Relaxed surfaces of PbSe3BrNaCa2 (Pmmm)

Miller indices refer to the conventional cell with roughly a = 6.0 Å, b = 6.0 Å, c = 6.0 Å. A slab's termination, or an adsorbate's site, needn't be the most stable one. Unless it was free, the lattice is the bulk crystal's, which may come from another functional.

A (010) slab (3 Br, 6 Ca, 3 Na, 3 Pb and 9 Se atoms), relaxed in r2SCAN with the first 8 atoms held:
24
Lattice="5.9362 0 0 0 6.0666 0 0 0 30.1726" pbc="T T F"
Pb 0 0 13.571
Se 2.968 0 13.571
Br 0 3.033 13.571
Na 2.968 3.033 13.571
Se 0 0 16.602
Ca 2.968 0 16.602
Ca 0 3.033 16.602
Se 2.968 3.033 16.602
Pb 0 0 7.548
Br 0 3.033 7.55
Se 2.968 0 7.589
Na 2.968 3.033 7.714
Se 0 0 10.454
Ca 2.968 0 10.512
Ca 0 3.033 10.489
Se 2.968 3.033 10.628
Se 2.968 0 19.62
Na 2.968 3.033 19.62
Pb 0 0 19.737
Br 0 3.033 19.692
Ca 2.968 0 22.471
Se 0 0 22.74
Ca 0 3.033 22.708
Se 2.968 3.033 22.752

A (001) slab (3 Br, 6 Ca, 3 Na, 3 Pb and 9 Se atoms), relaxed in r2SCAN with the first 8 atoms held:
24
Lattice="5.9362 0 0 0 6.061 0 0 0 30.1866" pbc="T T F"
Pb 0 0 13.577
Se 2.968 0 13.577
Se 0 3.031 13.577
Ca 2.968 3.031 13.577
Br 0 0 16.61
Na 2.968 0 16.61
Ca 0 3.031 16.61
Se 2.968 3.031 16.61
Pb 0 0 7.141
Se 2.968 0 7.5
Se 0 3.031 7.622
Ca 2.968 3.031 7.813
Br 0 0 10.419
Na 2.968 0 10.555
Ca 0 3.031 10.563
Se 2.968 3.031 10.637
Se 2.968 0 19.567
Se 0 3.031 19.604
Ca 2.968 3.031 19.603
Pb 0 0 19.754
Na 2.968 0 22.495
Ca 0 3.031 22.508
Se 2.968 3.031 22.595
Br 0 0 22.921

A (100) slab (3 Br, 6 Ca, 3 Na, 3 Pb and 9 Se atoms), relaxed in r2SCAN with the first 8 atoms held:
24
Lattice="6.0666 0 0 0 6.061 0 0 0 29.8604" pbc="T T F"
Pb 0 0 13.446
Br 3.033 0 13.446
Se 0 3.031 13.446
Ca 3.033 3.031 13.446
Se 0 0 16.414
Na 3.033 0 16.414
Ca 0 3.031 16.414
Se 3.033 3.031 16.414
Br 3.033 0 7.192
Se 0 3.031 7.432
Pb 0 0 7.467
Ca 3.033 3.031 7.726
Se 0 0 10.187
Na 3.033 0 10.447
Ca 0 3.031 10.451
Se 3.033 3.031 10.482
Br 3.033 0 19.359
Se 0 3.031 19.374
Ca 3.033 3.031 19.434
Pb 0 0 19.757
Ca 0 3.031 22.304
Se 3.033 3.031 22.256
Se 0 0 22.505
Na 3.033 0 22.559

A (021) slab (4 Br, 8 Ca, 4 Na, 4 Pb and 12 Se atoms), relaxed in r2SCAN with the first 16 atoms held:
32
Lattice="5.9362 0 0 0 13.5629 0 0 0 27.2198" pbc="T T F"
Br 0 5.422 11.577
Na 2.968 5.422 11.577
Ca 0 12.204 11.577
Se 2.968 12.204 11.577
Pb 0 2.709 12.932
Se 2.968 2.709 12.932
Se 0 9.49 12.932
Ca 2.968 9.49 12.932
Ca 0 6.776 14.288
Se 2.968 6.776 14.288
Br 0 13.558 14.288
Na 2.968 13.558 14.288
Se 0 4.063 15.643
Ca 2.968 4.063 15.643
Pb 0 10.844 15.643
Se 2.968 10.844 15.643
Pb 0 0.337 7.621
Se 2.968 0.045 7.68
Br 0 10.984 8.864
Na 2.968 10.928 8.964
Se 0 1.294 10.245
Ca 2.968 1.131 10.309
Se 2.968 8.163 10.321
Pb 0 8.254 10.285
Ca 0 1.451 16.939
Na 2.968 8.352 17.03
Se 2.968 1.486 17.072
Br 0 8.038 17.152
Ca 2.968 12.262 18.12
Se 0 12.391 18.235
Ca 0 9.854 19.48
Se 2.968 9.799 19.667

A (100) slab (6 Br, 12 Ca, 6 Na, 6 Pb and 18 Se atoms), relaxed in r2SCAN:
48
Lattice="6.0666 0 0 0 12.1221 0 0 0 32.8285" pbc="T T F"
Br 3.033 0.181 7.109
Pb 0 0.197 7.422
Se 0 2.982 7.428
Ca 3.033 2.904 7.758
Se 0 12.071 10.138
Na 3.033 11.944 10.259
Ca 0 3.048 10.401
Se 0 6.077 10.4
Na 3.033 6.194 10.449
Se 3.033 3.053 10.504
Ca 0 9.052 10.611
Se 3.033 9.074 10.648
Pb 0 6.05 13.177
Br 3.033 0.021 13.358
Se 0 3.013 13.384
Ca 3.033 3.023 13.465
Br 3.033 6.027 13.477
Se 0 9.069 13.509
Ca 3.033 9.082 13.496
Pb 0 12.108 13.548
Se 0 -0.001 16.305
Ca 0 3.029 16.372
Se 3.033 3.028 16.376
Na 3.033 6.059 16.446
Na 3.033 12.12 16.383
Se 0 6.06 16.524
Ca 0 9.09 16.457
Se 3.033 9.089 16.453
Se 0 3.008 19.32
Ca 3.033 3.021 19.333
Pb 0 6.047 19.28
Se 0 9.074 19.444
Ca 3.033 9.084 19.364
Br 3.033 12.088 19.352
Br 3.033 6.082 19.471
Pb 0 12.111 19.651
Ca 0 2.991 22.218
Se 3.033 3.013 22.18
Se 3.033 9.114 22.325
Se 0 0.016 22.429
Na 3.033 0.133 22.38
Ca 0 9.109 22.428
Na 3.033 5.883 22.57
Se 0 6.009 22.691
Ca 3.033 8.965 25.071
Pb 0 6.258 25.406
Se 0 9.043 25.4
Br 3.033 6.242 25.719
